Relaxed structures from a DFT study of interstitial H in amorphous In-Ga oxide (In:Ga = 3:1)

They can include metastable forms and reference structures, such as a clean host or a free molecule. Learned potentials proposed many of the starting structures, and made any amorphous part.

A periodic cell (Ga18HIn54O108, charge -1), relaxed in r2SCAN:
181
Lattice="13.272 0 0 0 13.272 0 0 0 13.272" pbc="T T T"
O 8.692 7.349 0.066
O 7.926 12.84 0.094
O 5.133 13.063 0.2
O 8.6 4.712 0.305
O 9.217 9.876 0.304
O 3.306 2.182 0.415
O 11.352 2.816 0.483
O 3.768 5.109 0.462
O 1.12 6.891 0.533
O 3.483 10.475 0.749
O 5.899 7.36 0.85
In 12.119 0.513 0.914
Ga 12.79 10.694 0.903
In 9.526 11.788 1.026
Ga 7.43 6.158 1.075
In 12.766 4.197 1.18
O 6.229 10.533 1.236
In 6.791 0.981 1.256
O 11.344 5.816 1.319
In 4.913 3.472 1.403
In 12.601 7.574 1.399
In 9.569 2.848 1.489
O 1.54 3.97 1.603
Ga 9.165 8.609 1.665
O 11.467 11.448 1.945
In 4.247 12.077 1.926
In 4.952 8.957 1.966
In 2.073 1.878 2.075
O 6.473 4.844 2.056
In 2.391 5.938 2.111
O 0.152 9.476 2.148
O 10.903 8.408 2.328
O 0.303 0.753 2.449
O 10.676 1.126 2.461
O 8.536 6.907 2.567
O 3.193 7.929 2.619
O 8.018 1.992 2.703
Ga 10.147 5.938 2.721
O 8.571 12.206 2.805
O 5.836 13.244 2.915
O 9.402 4.297 3.027
O 2.96 0.085 3.105
O 3.761 2.795 3.087
O 12.311 3.737 3.119
O 8.234 9.385 3.114
O 0.529 6.681 3.159
In 6.928 11.074 3.313
O 4.824 10.687 3.479
In 7.439 3.864 3.629
O 3.825 5.404 3.6
In 11.637 10.117 3.629
O 5.918 8.029 3.719
In 1.534 8.687 3.736
In 12.154 1.846 3.867
In 9.123 0.496 3.996
O 2.012 10.758 3.954
In 1.063 12.684 4.06
In 4.757 1.264 4.212
Ga 7.707 7.905 4.175
O 10.861 6.176 4.441
In 12.934 5.148 4.451
Ga 3.627 3.934 4.739
In 4.426 7.037 4.718
O 5.865 3.173 4.82
O 12.502 11.795 4.77
O 0.475 1.164 5.028
O 1.621 4.34 4.978
O 13.111 9.111 5.047
O 10.416 9.36 5.128
In 3.638 11.34 5.145
O 10.763 1.056 5.183
O 7.865 6.107 5.158
O 7.689 1.069 5.391
O 2.587 7.729 5.506
Ga 9.56 5.358 5.568
O 7.099 11.036 5.579
O 9.651 12.018 5.608
O 3.32 2.285 5.656
O 9.06 3.623 5.684
O 4.693 13.077 5.764
O 12.234 3.543 5.92
In 11.515 7.803 5.925
O 7.991 8.648 5.921
Ga 9.04 10.304 6.024
Ga 11.316 12.622 6.132
O 13.074 6.362 6.24
Ga 0.262 10.541 6.216
In 1.083 2.649 6.254
O 3.904 5.118 6.321
O 1.63 11.888 6.25
In 1.899 5.842 6.497
In 6.752 12.91 6.457
In 7.258 2.831 6.569
O 5.489 7.419 6.558
O 4.269 10.034 6.557
Ga 7.008 6.405 6.842
In 6.243 9.415 6.828
In 10.469 2.342 6.85
O 10.353 6.129 7.051
O 12.181 11.266 7.289
O 6.548 4.661 7.412
In 3.922 1.324 7.465
In 2.992 8.729 7.461
O 11.509 0.603 7.555
O 5.992 1.509 7.632
In 12.244 4.925 7.657
O 1.091 9.617 7.709
O 1.019 4.196 7.792
O 1.741 1.41 7.901
Ga 4.753 4.602 7.917
O 11.39 8.517 7.929
O 9.319 10.334 7.944
O 8.68 2.239 8.124
O 1.961 6.979 8.213
In 1.529 12.603 8.182
O 7.776 7.064 8.372
O 7.095 12.51 8.445
O 11.082 3.487 8.493
Ga 11.149 10.34 8.536
O 3.583 12.721 8.491
O 3.868 3.153 8.588
In 0.143 8.064 8.829
O 6.046 10.077 8.807
In 9.859 7.151 8.9
O 12.192 6.335 9.258
In 7.177 1.326 9.448
In 1.855 3.073 9.379
O 4.901 5.721 9.392
O 3.778 8.518 9.405
In 5.239 11.959 9.425
In 11.638 0.412 9.57
In 8.622 11.538 9.566
O 10.774 11.737 9.795
In 9.577 3.549 9.867
O 0.382 12.492 9.938
In 3.056 6.593 10.03
In 6.875 6.098 10.101
O 12.357 9.535 10.06
O 13.21 1.872 10.171
Ga 5.299 9.108 10.205
O 7.587 3.236 10.42
O 8.989 5.743 10.379
O 8.441 0.097 10.567
O 5.609 0.37 10.591
O 9.812 8.549 10.602
O 2.025 4.836 10.659
O 1.03 7.444 10.739
O 10.486 1.681 10.877
H 4.975 3.353 10.853
O 6.501 8.006 11
O 2.535 2.143 11.126
In 13.065 5.747 11.089
O 11.109 4.457 11.227
O 7.635 10.684 11.2
O 4.847 10.691 11.266
In 0.052 10.92 11.28
In 1.152 0.59 11.494
Ga 11.425 8.651 11.463
O 1.903 10.04 11.639
In 12.12 2.722 11.783
O 5.074 3.066 11.777
O 2.852 12.745 11.825
In 8.192 8.851 11.943
In 4.243 1.091 12
O 3.728 7.373 11.952
Ga 9.232 0.679 12.083
O 6.362 5.52 12.141
O 11.708 7.017 12.225
Ga 3.285 11.05 12.294
In 7.108 3.554 12.416
In 9.96 5.8 12.392
O 0.244 4.299 12.489
In 1.894 8.202 12.491
In 2.337 3.799 12.593
In 6.438 11.562 12.659
O 12.406 9.526 12.774
Ga 4.92 6.384 12.908
O 0.248 1.574 13.029
O 10.592 13.042 12.97
O 8.443 2.052 13.093
O 0.103 12.058 13.088

A periodic cell (Ga18HIn54O108, charge -1), relaxed in HSE06:
181
Lattice="13.272 0 0 0 13.272 0 0 0 13.272" pbc="T T T"
O 8.687 7.387 0.065
O 7.891 12.87 0.135
O 5.102 13.019 0.186
O 8.578 4.774 0.256
O 9.193 9.904 0.322
O 3.253 2.169 0.407
O 11.358 2.85 0.472
O 3.763 5.077 0.465
O 1.105 6.912 0.573
O 3.494 10.501 0.767
In 12.155 0.425 0.895
O 5.888 7.322 0.851
Ga 12.754 10.636 0.915
In 9.508 11.807 1.036
Ga 7.439 6.167 1.098
In 12.754 4.206 1.176
O 6.229 10.5 1.25
In 6.731 1.009 1.257
In 4.897 3.427 1.383
O 11.387 5.84 1.374
In 9.61 2.738 1.485
In 12.631 7.565 1.538
O 1.519 3.978 1.588
Ga 9.178 8.611 1.665
O 11.458 11.434 1.947
In 4.251 12.069 1.947
O 6.479 4.798 2.013
In 4.962 8.934 1.984
In 2.067 1.877 2.083
In 2.387 5.946 2.11
O 0.166 9.48 2.189
O 10.917 8.479 2.326
O 0.329 0.732 2.429
O 10.725 1.069 2.435
O 8.561 6.883 2.56
O 3.184 7.94 2.619
O 8.067 1.899 2.69
Ga 10.132 5.866 2.718
O 8.593 12.152 2.839
O 5.819 13.246 2.915
O 9.387 4.226 2.959
O 2.964 0.084 3.107
O 3.727 2.807 3.089
O 12.335 3.711 3.122
O 8.209 9.349 3.108
O 0.549 6.674 3.207
In 6.934 11.056 3.319
In 7.441 3.76 3.538
O 4.841 10.679 3.492
O 3.786 5.415 3.607
O 5.906 7.982 3.717
In 11.634 10.139 3.658
In 12.177 1.811 3.828
In 1.557 8.706 3.768
In 9.149 0.441 4.013
O 2.034 10.769 3.999
In 1.085 12.685 4.074
In 4.736 1.276 4.199
Ga 7.696 7.9 4.189
O 10.852 6.14 4.431
In 12.911 5.127 4.46
Ga 3.527 3.945 4.724
In 4.418 7.02 4.739
O 5.939 3.099 4.781
O 12.524 11.809 4.768
O 0.515 1.191 4.989
O 1.595 4.338 5.005
O 13.121 9.126 5.064
O 10.425 9.345 5.146
O 10.792 1.057 5.162
O 7.891 6.161 5.181
In 3.668 11.345 5.156
O 7.783 1.047 5.441
O 2.591 7.729 5.522
Ga 9.555 5.384 5.591
O 7.089 11.07 5.587
O 9.694 11.995 5.58
O 3.332 2.299 5.651
O 9.084 3.646 5.688
O 4.696 13.091 5.75
O 12.251 3.545 5.939
In 11.53 7.811 5.948
O 7.966 8.698 5.919
Ga 9.047 10.309 6.036
Ga 11.337 12.622 6.13
O 13.063 6.355 6.232
Ga 0.273 10.542 6.244
In 1.051 2.65 6.274
O 3.882 5.131 6.3
O 1.621 11.894 6.287
In 7.282 2.833 6.541
In 1.882 5.855 6.508
O 5.493 7.439 6.55
In 6.743 12.935 6.458
O 4.254 10.022 6.555
In 10.465 2.341 6.826
Ga 6.998 6.418 6.837
In 6.232 9.443 6.829
O 10.361 6.165 7.055
O 12.172 11.259 7.284
O 6.537 4.666 7.355
O 11.513 0.611 7.541
In 3.935 1.353 7.456
In 2.988 8.729 7.479
O 6 1.528 7.607
In 12.245 4.927 7.659
O 1.088 9.591 7.719
O 1.018 4.203 7.799
O 1.752 1.433 7.902
Ga 4.755 4.621 7.885
O 11.385 8.524 7.955
O 9.315 10.36 7.953
O 8.681 2.24 8.109
O 1.965 6.982 8.224
In 1.56 12.636 8.194
O 7.767 7.08 8.36
O 7.091 12.527 8.443
O 11.058 3.502 8.456
Ga 11.143 10.354 8.543
O 3.602 12.748 8.469
O 3.87 3.178 8.558
O 6.008 10.11 8.799
In 9.837 7.176 8.892
In 0.142 8.067 8.852
O 12.222 6.326 9.245
O 4.9 5.753 9.343
In 7.171 1.34 9.432
In 1.889 3.107 9.376
O 3.776 8.521 9.419
In 5.241 11.992 9.433
In 11.654 0.416 9.549
In 8.617 11.57 9.571
In 9.581 3.532 9.839
O 10.761 11.767 9.774
O 0.401 12.483 9.937
In 3.063 6.593 10.033
In 6.852 6.162 10.086
O 12.367 9.558 10.074
O 13.207 1.88 10.156
Ga 5.29 9.146 10.207
O 8.966 5.767 10.346
O 7.615 3.221 10.405
O 5.566 0.426 10.545
O 8.4 0.11 10.583
O 9.815 8.562 10.603
O 2.052 4.837 10.672
O 1.015 7.427 10.75
O 10.494 1.656 10.851
H 5.008 3.36 10.992
O 6.509 8.055 10.992
O 2.556 2.165 11.119
In 13.037 5.737 11.084
O 11.071 4.433 11.208
O 7.637 10.71 11.211
O 4.846 10.72 11.271
In 0.086 10.916 11.3
In 1.162 0.625 11.446
Ga 11.434 8.644 11.457
O 1.914 10.028 11.687
In 12.095 2.711 11.776
O 2.824 12.748 11.813
O 5.158 3.005 11.88
In 8.206 8.882 11.943
In 4.236 1.071 12.012
O 3.699 7.337 11.969
Ga 9.226 0.692 12.074
O 6.301 5.5 12.051
O 11.663 6.984 12.162
In 9.917 5.822 12.323
Ga 3.29 11.067 12.317
In 7.175 3.595 12.384
O 0.227 4.29 12.47
In 1.873 8.175 12.491
In 2.308 3.802 12.605
In 6.45 11.547 12.699
O 12.423 9.491 12.769
Ga 4.911 6.352 12.907
O 0.192 1.524 12.975
O 10.559 13.051 12.986
O 8.472 2.085 13.073
O 0.072 12.009 13.116
